Relaxed structures from a DFT study of a free-standing (001) film of 6 cation layers cut from polar orthorhombic (Pca21) Hf0.5Zr0.5O2; polar axis c, Hf and Zr in alternate planes, with 1 HF taken up on each face per 26 Å² cell, faces named by its polarization as cut

They can include metastable forms, forms that only their symmetry keeps from distorting, and reference structures, such as a clean host or a free molecule. Many lattices were held, and may come from another functional. Learned potentials proposed many of the starting structures, and made any amorphous part.

A film (2 F, 2 H, 6 Hf, 24 O and 6 Zr atoms), relaxed in r2SCAN+rVV10:
40
Lattice="5.0381 0 0 -0.0016 5.2489 0 0 0 29.9" pbc="T T F"
F 2.282 0.813 7.042
H 3.902 1.263 7.025
O 4.587 1.742 7.531
O 0.183 4.373 7.605
Hf 1.016 0.672 8.539
Zr 4.018 3.389 8.735
O 2.459 2 9.539
O 2.519 4.642 9.499
O 0.022 2.11 10.022
O 4.998 4.746 10.128
Hf 3.554 0.792 10.938
Zr 1.461 3.391 10.955
O 2.983 2.53 11.985
O 2.105 5.141 12.009
O 4.619 0.729 12.71
O 0.462 3.34 12.748
Zr 3.982 2.468 13.783
Hf 1.053 5.093 13.776
O 2.481 1.124 14.662
O 2.545 3.768 14.676
O 0.029 1.227 15.192
O 4.999 3.875 15.189
Zr 1.462 2.528 16.09
Hf 3.569 5.154 16.072
O 2.966 1.64 17.124
O 2.082 4.288 17.138
O 4.599 5.085 17.849
O 0.435 2.485 17.877
Zr 4.005 1.574 18.922
Hf 1.052 4.223 18.909
O 2.556 2.902 19.721
O 2.471 0.252 19.834
O 0.036 0.329 20.323
O 0.006 2.983 20.379
Hf 3.54 4.23 21.065
Zr 1.518 1.698 21.39
O 3.004 0.546 22.338
O 2.431 3.177 22.276
H 3.685 1.024 22.851
F 0.238 1.535 22.875

A film (2 F, 2 H, 6 Hf, 24 O and 6 Zr atoms), relaxed in r2SCAN+rVV10:
40
Lattice="5.0381 0 0 -0.0016 5.2489 0 0 0 29.9" pbc="T T F"
H 1.086 2.724 6.994
F 2.721 3.257 7.028
O 0.42 2.233 7.51
O 5.004 4.858 7.592
Zr 4.018 3.456 8.487
Hf 0.999 0.736 8.824
O 2.504 4.698 9.507
O 2.51 2.034 9.568
O 5.016 2.095 10.046
O 4.988 4.737 10.164
Hf 3.557 0.798 10.987
Zr 1.468 3.394 10.959
O 2.112 5.111 12.036
O 2.926 2.493 12.05
O 4.637 0.737 12.738
O 0.427 3.353 12.749
Zr 3.984 2.459 13.813
Hf 1.053 5.075 13.805
O 2.482 1.105 14.695
O 2.542 3.751 14.708
O 0.028 1.213 15.223
O 5.001 3.861 15.216
Zr 1.463 2.509 16.122
Hf 3.569 5.139 16.103
O 2.961 1.62 17.159
O 2.087 4.266 17.173
O 0.43 2.473 17.906
O 4.604 5.073 17.878
Hf 1.053 4.206 18.94
Zr 4.005 1.557 18.955
O 2.555 2.884 19.754
O 2.471 0.234 19.866
O 0.036 0.312 20.355
O 0.005 2.966 20.41
Hf 3.54 4.212 21.097
Zr 1.518 1.681 21.422
O 2.431 3.16 22.308
O 3.004 0.529 22.37
H 3.685 1.009 22.882
F 0.237 1.523 22.906

A film (2 F, 2 H, 6 Hf, 24 O and 6 Zr atoms), relaxed in r2SCAN+rVV10:
40
Lattice="5.0381 0 0 -0.0016 5.2489 0 0 0 29.8" pbc="T T F"
F 2.279 0.819 7.008
H 3.902 1.266 6.989
O 4.585 1.745 7.497
O 0.181 4.376 7.572
Hf 1.015 0.674 8.506
Zr 4.016 3.391 8.702
O 2.457 2.002 9.508
O 2.517 4.643 9.466
O 0.021 2.112 9.989
O 4.997 4.747 10.096
Hf 3.553 0.792 10.905
Zr 1.46 3.391 10.924
O 2.978 2.525 11.957
O 2.108 5.138 11.978
O 4.624 0.73 12.675
O 0.458 3.342 12.718
Hf 1.054 5.091 13.745
Zr 3.982 2.463 13.752
O 2.484 1.117 14.637
O 2.548 3.766 14.645
O 0.03 1.222 15.156
O 5.002 3.871 15.164
Zr 1.463 2.525 16.049
Hf 3.573 5.146 16.056
O 2.978 1.647 17.083
O 2.104 4.258 17.127
O 0.458 2.463 17.843
O 4.626 5.099 17.823
Zr 3.98 1.597 18.877
Hf 1.033 4.196 18.895
O 2.479 0.242 19.706
O 2.539 2.876 19.812
O -0.001 0.345 20.335
O 4.976 2.987 20.293
Zr 1.498 1.597 21.099
Hf 3.533 4.314 21.295
O 2.703 0.614 22.229
O 2.064 3.244 22.303
H 1.38 3.722 22.811
F 4.795 4.166 22.794
